Relaxed crystal structures

TiTa8N (P4/nmm), relaxed in r2SCAN:
{"group": "P4/nmm", "origin": 2, "cell": {"a": 3.255, "c": 31.203}, "sites": [["Ti", "2c", 0.25, 0.25, 0.0317], ["N", "2c", 0.25, 0.25, 0.9678], ["Ta", "2c", 0.25, 0.25, 0.9026], ["Ta", "2c", 0.25, 0.25, 0.1485], ["Ta", "2c", 0.25, 0.25, 0.7979], ["Ta", "2c", 0.25, 0.25, 0.257], ["Ta", "2c", 0.25, 0.25, 0.6891], ["Ta", "2c", 0.25, 0.25, 0.3647], ["Ta", "2c", 0.25, 0.25, 0.5811], ["Ta", "2c", 0.25, 0.25, 0.4731]]}

TiTa2N4 (R-3m), relaxed in r2SCAN:
{"group": "R-3m", "cell": {"a": 3.014, "c": 26.976}, "sites": [["Ti", "3a", 0, 0, 0], ["N", "6c", 0, 0, 0.3777], ["Ta", "6c", 0, 0, 0.761], ["N", "6c", 0, 0, 0.4739]]}

Ti24TaN26 (P3m1), relaxed in r2SCAN:
{"group": "P3m1", "cell": {"a": 2.995, "c": 62.517}, "sites": [["N", "1a", 0, 0, 0.0112], ["Ti", "1b", "1/3", "2/3", 0.0291], ["N", "1c", "2/3", "1/3", 0.0487], ["Ti", "1a", 0, 0, 0.0681], ["N", "1b", "1/3", "2/3", 0.0879], ["Ti", "1c", "2/3", "1/3", 0.1074], ["N", "1a", 0, 0, 0.1268], ["Ti", "1b", "1/3", "2/3", 0.1463], ["N", "1c", "2/3", "1/3", 0.1659], ["Ti", "1a", 0, 0, 0.1855], ["N", "1b", "1/3", "2/3", 0.205], ["Ti", "1c", "2/3", "1/3", 0.2245], ["N", "1a", 0, 0, 0.2441], ["Ti", "1b", "1/3", "2/3", 0.2636], ["N", "1c", "2/3", "1/3", 0.2831], ["Ti", "1a", 0, 0, 0.3026], ["N", "1b", "1/3", "2/3", 0.3222], ["Ti", "1c", "2/3", "1/3", 0.3418], ["N", "1a", 0, 0, 0.3613], ["Ti", "1b", "1/3", "2/3", 0.3808], ["N", "1c", "2/3", "1/3", 0.4003], ["Ti", "1a", 0, 0, 0.4199], ["N", "1b", "1/3", "2/3", 0.4394], ["Ti", "1c", "2/3", "1/3", 0.459], ["N", "1a", 0, 0, 0.4785], ["Ti", "1b", "1/3", "2/3", 0.498], ["N", "1c", "2/3", "1/3", 0.5175], ["Ti", "1a", 0, 0, 0.5371], ["N", "1b", "1/3", "2/3", 0.5566], ["Ti", "1c", "2/3", "1/3", 0.5761], ["N", "1a", 0, 0, 0.5957], ["Ti", "1b", "1/3", "2/3", 0.6152], ["N", "1c", "2/3", "1/3", 0.6347], ["Ti", "1a", 0, 0, 0.6543], ["N", "1b", "1/3", "2/3", 0.6738], ["Ti", "1c", "2/3", "1/3", 0.6934], ["N", "1a", 0, 0, 0.7129], ["Ti", "1b", "1/3", "2/3", 0.7324], ["N", "1c", "2/3", "1/3", 0.752], ["Ti", "1a", 0, 0, 0.7715], ["N", "1b", "1/3", "2/3", 0.791], ["Ti", "1c", "2/3", "1/3", 0.8105], ["N", "1a", 0, 0, 0.8301], ["Ti", "1b", "1/3", "2/3", 0.8498], ["N", "1c", "2/3", "1/3", 0.8691], ["Ti", "1a", 0, 0, 0.8885], ["N", "1b", "1/3", "2/3", 0.9086], ["Ti", "1c", "2/3", "1/3", 0.9278], ["N", "1a", 0, 0, 0.9472], ["Ta", "1b", "1/3", "2/3", 0.9686], ["N", "1a", 0, 0, 0.9887]]}

Ti5Ta2N8 (R-3m), relaxed in r2SCAN:
{"group": "R-3m", "cell": {"a": 2.992, "c": 56.859}, "sites": [["Ti", "3a", 0, 0, 0], ["N", "6c", 0, 0, 0.3551], ["Ti", "6c", 0, 0, 0.7089], ["N", "6c", 0, 0, 0.0652], ["Ta", "6c", 0, 0, 0.4222], ["N", "6c", 0, 0, 0.1124], ["Ti", "6c", 0, 0, 0.8014], ["N", "6c", 0, 0, 0.4877]]}

Ti7N8 (R-3m), relaxed in r2SCAN:
{"group": "R-3m", "cell": {"a": 2.98, "c": 55.515}, "sites": [["Ti", "3a", 0, 0, 0], ["N", "6c", 0, 0, 0.3557], ["Ti", "6c", 0, 0, 0.7108], ["N", "6c", 0, 0, 0.0656], ["Ti", "6c", 0, 0, 0.4225], ["N", "6c", 0, 0, 0.1124], ["Ti", "6c", 0, 0, 0.8001], ["N", "6c", 0, 0, 0.4877]]}

Ti30N31 (P3m1), relaxed in r2SCAN:
{"group": "P3m1", "cell": {"a": 2.992, "c": 74.632}, "sites": [["N", "1a", 0, 0, 0.0092], ["Ti", "1b", "1/3", "2/3", 0.0244], ["N", "1c", "2/3", "1/3", 0.0407], ["Ti", "1a", 0, 0, 0.057], ["N", "1b", "1/3", "2/3", 0.0736], ["Ti", "1c", "2/3", "1/3", 0.09], ["N", "1a", 0, 0, 0.1063], ["Ti", "1b", "1/3", "2/3", 0.1226], ["N", "1c", "2/3", "1/3", 0.1391], ["Ti", "1a", 0, 0, 0.1555], ["N", "1b", "1/3", "2/3", 0.1718], ["Ti", "1c", "2/3", "1/3", 0.1882], ["N", "1a", 0, 0, 0.2046], ["Ti", "1b", "1/3", "2/3", 0.221], ["N", "1c", "2/3", "1/3", 0.2374], ["Ti", "1a", 0, 0, 0.2537], ["N", "1b", "1/3", "2/3", 0.2701], ["Ti", "1c", "2/3", "1/3", 0.2865], ["N", "1a", 0, 0, 0.3029], ["Ti", "1b", "1/3", "2/3", 0.3192], ["N", "1c", "2/3", "1/3", 0.3356], ["Ti", "1a", 0, 0, 0.352], ["N", "1b", "1/3", "2/3", 0.3684], ["Ti", "1c", "2/3", "1/3", 0.3847], ["N", "1a", 0, 0, 0.4011], ["Ti", "1b", "1/3", "2/3", 0.4176], ["N", "1c", "2/3", "1/3", 0.4339], ["Ti", "1a", 0, 0, 0.4502], ["N", "1b", "1/3", "2/3", 0.4666], ["Ti", "1c", "2/3", "1/3", 0.4831], ["N", "1a", 0, 0, 0.4994], ["Ti", "1b", "1/3", "2/3", 0.5157], ["N", "1c", "2/3", "1/3", 0.5321], ["Ti", "1a", 0, 0, 0.5486], ["N", "1b", "1/3", "2/3", 0.5649], ["Ti", "1c", "2/3", "1/3", 0.5812], ["N", "1a", 0, 0, 0.5976], ["Ti", "1b", "1/3", "2/3", 0.614], ["N", "1c", "2/3", "1/3", 0.6304], ["Ti", "1a", 0, 0, 0.6468], ["N", "1b", "1/3", "2/3", 0.6631], ["Ti", "1c", "2/3", "1/3", 0.6795], ["N", "1a", 0, 0, 0.6959], ["Ti", "1b", "1/3", "2/3", 0.7122], ["N", "1c", "2/3", "1/3", 0.7286], ["Ti", "1a", 0, 0, 0.745], ["N", "1b", "1/3", "2/3", 0.7614], ["Ti", "1c", "2/3", "1/3", 0.7778], ["N", "1a", 0, 0, 0.7942], ["Ti", "1b", "1/3", "2/3", 0.8105], ["N", "1c", "2/3", "1/3", 0.8269], ["Ti", "1a", 0, 0, 0.8433], ["N", "1b", "1/3", "2/3", 0.8596], ["Ti", "1c", "2/3", "1/3", 0.876], ["N", "1a", 0, 0, 0.8926], ["Ti", "1b", "1/3", "2/3", 0.9089], ["N", "1c", "2/3", "1/3", 0.9248], ["Ti", "1a", 0, 0, 0.9423], ["N", "1c", "2/3", "1/3", 0.9595], ["Ti", "1b", "1/3", "2/3", 0.9751], ["N", "1a", 0, 0, 0.9905]]}

Ti29TaN31 (P3m1), relaxed in r2SCAN:
{"group": "P3m1", "cell": {"a": 2.991, "c": 74.949}, "sites": [["N", "1a", 0, 0, 0.0092], ["Ti", "1c", "2/3", "1/3", 0.0242], ["N", "1b", "1/3", "2/3", 0.0409], ["Ta", "1a", 0, 0, 0.0588], ["N", "1b", "1/3", "2/3", 0.0768], ["Ti", "1c", "2/3", "1/3", 0.0944], ["N", "1a", 0, 0, 0.1099], ["Ti", "1b", "1/3", "2/3", 0.1261], ["N", "1c", "2/3", "1/3", 0.1427], ["Ti", "1a", 0, 0, 0.1591], ["N", "1b", "1/3", "2/3", 0.1752], ["Ti", "1c", "2/3", "1/3", 0.1915], ["N", "1a", 0, 0, 0.2079], ["Ti", "1b", "1/3", "2/3", 0.2243], ["N", "1c", "2/3", "1/3", 0.2405], ["Ti", "1a", 0, 0, 0.2568], ["N", "1b", "1/3", "2/3", 0.2732], ["Ti", "1c", "2/3", "1/3", 0.2895], ["N", "1a", 0, 0, 0.3058], ["Ti", "1b", "1/3", "2/3", 0.3221], ["N", "1c", "2/3", "1/3", 0.3384], ["Ti", "1a", 0, 0, 0.3547], ["N", "1b", "1/3", "2/3", 0.371], ["Ti", "1c", "2/3", "1/3", 0.3873], ["N", "1a", 0, 0, 0.4036], ["Ti", "1b", "1/3", "2/3", 0.42], ["N", "1c", "2/3", "1/3", 0.4363], ["Ti", "1a", 0, 0, 0.4526], ["N", "1b", "1/3", "2/3", 0.4689], ["Ti", "1c", "2/3", "1/3", 0.4852], ["N", "1a", 0, 0, 0.5015], ["Ti", "1b", "1/3", "2/3", 0.5178], ["N", "1c", "2/3", "1/3", 0.5342], ["Ti", "1a", 0, 0, 0.5505], ["N", "1b", "1/3", "2/3", 0.5668], ["Ti", "1c", "2/3", "1/3", 0.5831], ["N", "1a", 0, 0, 0.5994], ["Ti", "1b", "1/3", "2/3", 0.6157], ["N", "1c", "2/3", "1/3", 0.632], ["Ti", "1a", 0, 0, 0.6484], ["N", "1b", "1/3", "2/3", 0.6647], ["Ti", "1c", "2/3", "1/3", 0.681], ["N", "1a", 0, 0, 0.6973], ["Ti", "1b", "1/3", "2/3", 0.7136], ["N", "1c", "2/3", "1/3", 0.7299], ["Ti", "1a", 0, 0, 0.7462], ["N", "1b", "1/3", "2/3", 0.7626], ["Ti", "1c", "2/3", "1/3", 0.7788], ["N", "1a", 0, 0, 0.7952], ["Ti", "1b", "1/3", "2/3", 0.8115], ["N", "1c", "2/3", "1/3", 0.8278], ["Ti", "1a", 0, 0, 0.8441], ["N", "1b", "1/3", "2/3", 0.8604], ["Ti", "1c", "2/3", "1/3", 0.8767], ["N", "1a", 0, 0, 0.8932], ["Ti", "1b", "1/3", "2/3", 0.9093], ["N", "1c", "2/3", "1/3", 0.9253], ["Ti", "1a", 0, 0, 0.9427], ["N", "1c", "2/3", "1/3", 0.9598], ["Ti", "1b", "1/3", "2/3", 0.9753], ["N", "1a", 0, 0, 0.9908]]}

Ti9N10 (R-3m), relaxed in r2SCAN:
{"group": "R-3m", "cell": {"a": 2.979, "c": 70.403}, "sites": [["Ti", "3a", 0, 0, 0], ["N", "6c", 0, 0, 0.6842], ["Ti", "6c", 0, 0, 0.3682], ["N", "6c", 0, 0, 0.0519], ["Ti", "6c", 0, 0, 0.7369], ["N", "6c", 0, 0, 0.0887], ["Ti", "6c", 0, 0, 0.439], ["N", "6c", 0, 0, 0.7898], ["Ti", "6c", 0, 0, 0.1407], ["N", "6c", 0, 0, 0.4902]]}

Ti29N30 (P3m1), relaxed in r2SCAN:
{"group": "P3m1", "cell": {"a": 2.988, "c": 72.35}, "sites": [["N", "1a", 0, 0, 0.0095], ["Ti", "1c", "2/3", "1/3", 0.0253], ["N", "1b", "1/3", "2/3", 0.0423], ["Ti", "1a", 0, 0, 0.0592], ["N", "1c", "2/3", "1/3", 0.0759], ["Ti", "1b", "1/3", "2/3", 0.0938], ["N", "1c", "2/3", "1/3", 0.1116], ["Ti", "1a", 0, 0, 0.128], ["N", "1b", "1/3", "2/3", 0.1449], ["Ti", "1c", "2/3", "1/3", 0.1621], ["N", "1a", 0, 0, 0.1789], ["Ti", "1b", "1/3", "2/3", 0.1957], ["N", "1c", "2/3", "1/3", 0.2127], ["Ti", "1a", 0, 0, 0.2297], ["N", "1b", "1/3", "2/3", 0.2465], ["Ti", "1c", "2/3", "1/3", 0.2634], ["N", "1a", 0, 0, 0.2803], ["Ti", "1b", "1/3", "2/3", 0.2973], ["N", "1c", "2/3", "1/3", 0.3142], ["Ti", "1a", 0, 0, 0.3311], ["N", "1b", "1/3", "2/3", 0.348], ["Ti", "1c", "2/3", "1/3", 0.3649], ["N", "1a", 0, 0, 0.3818], ["Ti", "1b", "1/3", "2/3", 0.3987], ["N", "1c", "2/3", "1/3", 0.4156], ["Ti", "1a", 0, 0, 0.4325], ["N", "1b", "1/3", "2/3", 0.4494], ["Ti", "1c", "2/3", "1/3", 0.4664], ["N", "1a", 0, 0, 0.4833], ["Ti", "1b", "1/3", "2/3", 0.5002], ["N", "1c", "2/3", "1/3", 0.5171], ["Ti", "1a", 0, 0, 0.534], ["N", "1b", "1/3", "2/3", 0.5509], ["Ti", "1c", "2/3", "1/3", 0.5678], ["N", "1a", 0, 0, 0.5848], ["Ti", "1b", "1/3", "2/3", 0.6017], ["N", "1c", "2/3", "1/3", 0.6186], ["Ti", "1a", 0, 0, 0.6355], ["N", "1b", "1/3", "2/3", 0.6524], ["Ti", "1c", "2/3", "1/3", 0.6693], ["N", "1a", 0, 0, 0.6862], ["Ti", "1b", "1/3", "2/3", 0.7032], ["N", "1c", "2/3", "1/3", 0.7201], ["Ti", "1a", 0, 0, 0.737], ["N", "1b", "1/3", "2/3", 0.7539], ["Ti", "1c", "2/3", "1/3", 0.7708], ["N", "1a", 0, 0, 0.7877], ["Ti", "1b", "1/3", "2/3", 0.8046], ["N", "1c", "2/3", "1/3", 0.8215], ["Ti", "1a", 0, 0, 0.8385], ["N", "1b", "1/3", "2/3", 0.8553], ["Ti", "1c", "2/3", "1/3", 0.8722], ["N", "1a", 0, 0, 0.8893], ["Ti", "1b", "1/3", "2/3", 0.9062], ["N", "1c", "2/3", "1/3", 0.9226], ["Ti", "1a", 0, 0, 0.9406], ["N", "1c", "2/3", "1/3", 0.9584], ["Ti", "1b", "1/3", "2/3", 0.9746], ["N", "1a", 0, 0, 0.9906]]}

Ti29N30 (P4/m), relaxed in r2SCAN:
{"group": "P4/m", "cell": {"a": 6.679, "c": 12.677}, "sites": [["Ti", "4j", 0.1949, 0.382, 0], ["Ti", "2h", 0.5, 0.5, 0.1638], ["Ti", "8l", 0.2925, 0.0953, 0.162], ["Ti", "2g", 0, 0, 0.338], ["Ti", "8l", 0.2008, 0.4004, 0.3322], ["Ti", "1d", 0.5, 0.5, 0.5], ["Ti", "4k", 0.3003, 0.0994, 0.5], ["N", "1c", 0.5, 0.5, 0], ["N", "4j", 0.3107, 0.1015, 0], ["N", "2g", 0, 0, 0.1713], ["N", "8l", 0.2009, 0.4005, 0.1659], ["N", "2h", 0.5, 0.5, 0.332], ["N", "8l", 0.3001, 0.0999, 0.3321], ["N", "1b", 0, 0, 0.5], ["N", "4k", 0.1998, 0.3996, 0.5]]}

Ti29N30 (P-1), relaxed in r2SCAN:
{"group": "P-1", "cell": {"a": 8.959, "b": 8.962, "c": 8.96, "alpha": 86.85, "beta": 60.04, "gamma": 67.15}, "sites": [["Ti", "1h", 0.5, 0.5, 0.5], ["Ti", "2i", 0.5741, 0.8985, 0.8329], ["Ti", "2i", 0.1291, 0.8048, 0.6761], ["Ti", "2i", 0.7002, 0.7018, 0.5026], ["Ti", "2i", 0.2671, 0.6001, 0.3336], ["Ti", "2i", 0.8298, 0.5079, 0.1689], ["Ti", "2i", 0.3999, 0.3992, -0.0002], ["Ti", "2i", 0.9673, 0.2917, 0.8373], ["Ti", "2i", 0.5354, 0.1975, 0.6662], ["Ti", "2i", 0.0992, 0.1016, 0.4937], ["Ti", "2i", 0.6742, -0.0011, 0.3259], ["Ti", "2i", 0.2266, 0.9023, 0.1614], ["Ti", "2i", 0.8064, 0.8061, -0.0012], ["Ti", "2i", 0.3594, 0.706, 0.8367], ["Ti", "2i", 0.9354, 0.5977, 0.668], ["N", "2i", 0.2932, 0.9476, 0.913], ["N", "2i", 0.8529, 0.8493, 0.7522], ["N", "2i", 0.4168, 0.7505, 0.5834], ["N", "2i", 0.9836, 0.6507, 0.4164], ["N", "2i", 0.5502, 0.55, 0.2498], ["N", "2i", 0.1165, 0.4501, 0.0826], ["N", "2i", 0.6836, 0.3498, 0.917], ["N", "2i", 0.2507, 0.2469, 0.7491], ["N", "2i", 0.8162, 0.1497, 0.5837], ["N", "2i", 0.3832, 0.05, 0.4166], ["N", "2i", 0.9475, 0.9489, 0.2583], ["N", "2i", 0.5164, 0.8501, 0.084], ["N", "2i", 0.087, 0.7413, 0.9144], ["N", "2i", 0.6497, 0.6502, 0.7507], ["N", "2i", 0.2172, 0.55, 0.5836]]}

Ti35N36 (P3m1), relaxed in PBEsol:
{"group": "P3m1", "cell": {"a": 2.968, "c": 86.456}, "sites": [["N", "1a", 0, 0, 0.0079], ["Ti", "1c", "2/3", "1/3", 0.0214], ["N", "1b", "1/3", "2/3", 0.0354], ["Ti", "1a", 0, 0, 0.0494], ["N", "1c", "2/3", "1/3", 0.0634], ["Ti", "1b", "1/3", "2/3", 0.0782], ["N", "1c", "2/3", "1/3", 0.0928], ["Ti", "1a", 0, 0, 0.1065], ["N", "1b", "1/3", "2/3", 0.1206], ["Ti", "1c", "2/3", "1/3", 0.1349], ["N", "1a", 0, 0, 0.1488], ["Ti", "1b", "1/3", "2/3", 0.1628], ["N", "1c", "2/3", "1/3", 0.1769], ["Ti", "1a", 0, 0, 0.191], ["N", "1b", "1/3", "2/3", 0.205], ["Ti", "1c", "2/3", "1/3", 0.219], ["N", "1a", 0, 0, 0.2331], ["Ti", "1b", "1/3", "2/3", 0.2472], ["N", "1c", "2/3", "1/3", 0.2613], ["Ti", "1a", 0, 0, 0.2753], ["N", "1b", "1/3", "2/3", 0.2893], ["Ti", "1c", "2/3", "1/3", 0.3034], ["N", "1a", 0, 0, 0.3175], ["Ti", "1b", "1/3", "2/3", 0.3315], ["N", "1c", "2/3", "1/3", 0.3456], ["Ti", "1a", 0, 0, 0.3596], ["N", "1b", "1/3", "2/3", 0.3737], ["Ti", "1c", "2/3", "1/3", 0.3878], ["N", "1a", 0, 0, 0.4018], ["Ti", "1b", "1/3", "2/3", 0.4158], ["N", "1c", "2/3", "1/3", 0.4299], ["Ti", "1a", 0, 0, 0.444], ["N", "1b", "1/3", "2/3", 0.458], ["Ti", "1c", "2/3", "1/3", 0.4721], ["N", "1a", 0, 0, 0.4862], ["Ti", "1b", "1/3", "2/3", 0.5002], ["N", "1c", "2/3", "1/3", 0.5143], ["Ti", "1a", 0, 0, 0.5283], ["N", "1b", "1/3", "2/3", 0.5424], ["Ti", "1c", "2/3", "1/3", 0.5565], ["N", "1a", 0, 0, 0.5705], ["Ti", "1b", "1/3", "2/3", 0.5846], ["N", "1c", "2/3", "1/3", 0.5986], ["Ti", "1a", 0, 0, 0.6127], ["N", "1b", "1/3", "2/3", 0.6267], ["Ti", "1c", "2/3", "1/3", 0.6408], ["N", "1a", 0, 0, 0.6549], ["Ti", "1b", "1/3", "2/3", 0.6689], ["N", "1c", "2/3", "1/3", 0.683], ["Ti", "1a", 0, 0, 0.6971], ["N", "1b", "1/3", "2/3", 0.7111], ["Ti", "1c", "2/3", "1/3", 0.7252], ["N", "1a", 0, 0, 0.7392], ["Ti", "1b", "1/3", "2/3", 0.7533], ["N", "1c", "2/3", "1/3", 0.7673], ["Ti", "1a", 0, 0, 0.7814], ["N", "1b", "1/3", "2/3", 0.7954], ["Ti", "1c", "2/3", "1/3", 0.8095], ["N", "1a", 0, 0, 0.8236], ["Ti", "1b", "1/3", "2/3", 0.8376], ["N", "1c", "2/3", "1/3", 0.8517], ["Ti", "1a", 0, 0, 0.8658], ["N", "1b", "1/3", "2/3", 0.8797], ["Ti", "1c", "2/3", "1/3", 0.8938], ["N", "1a", 0, 0, 0.908], ["Ti", "1b", "1/3", "2/3", 0.922], ["N", "1c", "2/3", "1/3", 0.9357], ["Ti", "1a", 0, 0, 0.9506], ["N", "1c", "2/3", "1/3", 0.9652], ["Ti", "1b", "1/3", "2/3", 0.9786], ["N", "1a", 0, 0, 0.9923]]}

Ti35N36 (P3m1), relaxed in r2SCAN:
{"group": "P3m1", "cell": {"a": 2.989, "c": 87.009}, "sites": [["N", "1a", 0, 0, 0.0079], ["Ti", "1c", "2/3", "1/3", 0.021], ["N", "1b", "1/3", "2/3", 0.0351], ["Ti", "1a", 0, 0, 0.0492], ["N", "1c", "2/3", "1/3", 0.0631], ["Ti", "1b", "1/3", "2/3", 0.078], ["N", "1c", "2/3", "1/3", 0.0928], ["Ti", "1a", 0, 0, 0.1064], ["N", "1b", "1/3", "2/3", 0.1205], ["Ti", "1c", "2/3", "1/3", 0.1348], ["N", "1a", 0, 0, 0.1487], ["Ti", "1b", "1/3", "2/3", 0.1626], ["N", "1c", "2/3", "1/3", 0.1768], ["Ti", "1a", 0, 0, 0.1909], ["N", "1b", "1/3", "2/3", 0.2049], ["Ti", "1c", "2/3", "1/3", 0.2189], ["N", "1a", 0, 0, 0.233], ["Ti", "1b", "1/3", "2/3", 0.2471], ["N", "1c", "2/3", "1/3", 0.2612], ["Ti", "1a", 0, 0, 0.2752], ["N", "1b", "1/3", "2/3", 0.2893], ["Ti", "1c", "2/3", "1/3", 0.3033], ["N", "1a", 0, 0, 0.3174], ["Ti", "1b", "1/3", "2/3", 0.3315], ["N", "1c", "2/3", "1/3", 0.3455], ["Ti", "1a", 0, 0, 0.3596], ["N", "1b", "1/3", "2/3", 0.3736], ["Ti", "1c", "2/3", "1/3", 0.3877], ["N", "1a", 0, 0, 0.4018], ["Ti", "1b", "1/3", "2/3", 0.4158], ["N", "1c", "2/3", "1/3", 0.4299], ["Ti", "1a", 0, 0, 0.444], ["N", "1b", "1/3", "2/3", 0.458], ["Ti", "1c", "2/3", "1/3", 0.472], ["N", "1a", 0, 0, 0.4861], ["Ti", "1b", "1/3", "2/3", 0.5002], ["N", "1c", "2/3", "1/3", 0.5142], ["Ti", "1a", 0, 0, 0.5283], ["N", "1b", "1/3", "2/3", 0.5423], ["Ti", "1c", "2/3", "1/3", 0.5564], ["N", "1a", 0, 0, 0.5705], ["Ti", "1b", "1/3", "2/3", 0.5845], ["N", "1c", "2/3", "1/3", 0.5986], ["Ti", "1a", 0, 0, 0.6127], ["N", "1b", "1/3", "2/3", 0.6267], ["Ti", "1c", "2/3", "1/3", 0.6407], ["N", "1a", 0, 0, 0.6548], ["Ti", "1b", "1/3", "2/3", 0.6689], ["N", "1c", "2/3", "1/3", 0.6829], ["Ti", "1a", 0, 0, 0.697], ["N", "1b", "1/3", "2/3", 0.7111], ["Ti", "1c", "2/3", "1/3", 0.7251], ["N", "1a", 0, 0, 0.7392], ["Ti", "1b", "1/3", "2/3", 0.7532], ["N", "1c", "2/3", "1/3", 0.7673], ["Ti", "1a", 0, 0, 0.7813], ["N", "1b", "1/3", "2/3", 0.7954], ["Ti", "1c", "2/3", "1/3", 0.8095], ["N", "1a", 0, 0, 0.8235], ["Ti", "1b", "1/3", "2/3", 0.8376], ["N", "1c", "2/3", "1/3", 0.8516], ["Ti", "1a", 0, 0, 0.8657], ["N", "1b", "1/3", "2/3", 0.8797], ["Ti", "1c", "2/3", "1/3", 0.8938], ["N", "1a", 0, 0, 0.908], ["Ti", "1b", "1/3", "2/3", 0.922], ["N", "1c", "2/3", "1/3", 0.9356], ["Ti", "1a", 0, 0, 0.9506], ["N", "1c", "2/3", "1/3", 0.9654], ["Ti", "1b", "1/3", "2/3", 0.9788], ["N", "1a", 0, 0, 0.9921]]}

Ti35N36 (P2/m), relaxed in r2SCAN:
{"group": "P2/m", "cell": {"a": 6.681, "b": 12.676, "c": 8.452, "beta": 108.41}, "sites": [["Ti", "1c", 0, 0, 0.5], ["Ti", "2m", 0.3265, 0, 0.3247], ["Ti", "2m", 0.3187, 0, 0.8375], ["Ti", "4o", 0.0018, 0.1626, 0.2424], ["Ti", "4o", 0.3244, 0.1616, 0.0804], ["Ti", "4o", 0.3298, 0.1645, 0.5835], ["Ti", "2i", 0, 0.3378, 0], ["Ti", "2k", 0, 0.3326, 0.5], ["Ti", "4o", 0.3336, 0.3323, 0.3336], ["Ti", "4o", 0.3334, 0.3327, 0.8332], ["Ti", "2n", 0.0002, 0.5, 0.2504], ["Ti", "2n", 0.3343, 0.5, 0.0834], ["Ti", "2n", 0.3333, 0.5, 0.5836], ["N", "2m", 0.0033, 0, 0.2551], ["N", "2m", 0.345, 0, 0.0863], ["N", "2m", 0.3334, 0, 0.5841], ["N", "2i", 0, 0.1713, 0], ["N", "2k", 0, 0.1659, 0.5], ["N", "4o", 0.3349, 0.166, 0.3336], ["N", "4o", 0.3337, 0.166, 0.8339], ["N", "4o", 0, 0.3322, 0.2499], ["N", "4o", 0.3335, 0.332, 0.0833], ["N", "4o", 0.3333, 0.3324, 0.5835], ["N", "1b", 0, 0.5, 0], ["N", "1f", 0, 0.5, 0.5], ["N", "2n", 0.3332, 0.5, 0.3331], ["N", "2n", 0.333, 0.5, 0.8335]]}

Ti35N36 (P-31m), relaxed in r2SCAN:
{"group": "P-31m", "cell": {"a": 5.178, "c": 29.255}, "sites": [["Ti", "2c", "1/3", "2/3", 0], ["N", "6k", 0.3446, 0, 0.0425], ["Ti", "6k", 0.68, 0, 0.0809], ["N", "2e", 0, 0, 0.1244], ["N", "4h", "1/3", "2/3", 0.124], ["Ti", "6k", 0.3292, 0, 0.1655], ["N", "6k", 0.6663, 0, 0.2074], ["Ti", "2e", 0, 0, 0.25], ["Ti", "4h", "1/3", "2/3", 0.2488], ["N", "6k", 0.334, 0, 0.291], ["Ti", "6k", 0.6656, 0, 0.3328], ["N", "2e", 0, 0, 0.3744], ["N", "4h", "1/3", "2/3", 0.3747], ["Ti", "6k", 0.3331, 0, 0.4164], ["N", "6k", 0.6667, 0, 0.4582], ["Ti", "1b", 0, 0, 0.5], ["Ti", "2d", "1/3", "2/3", 0.5]]}
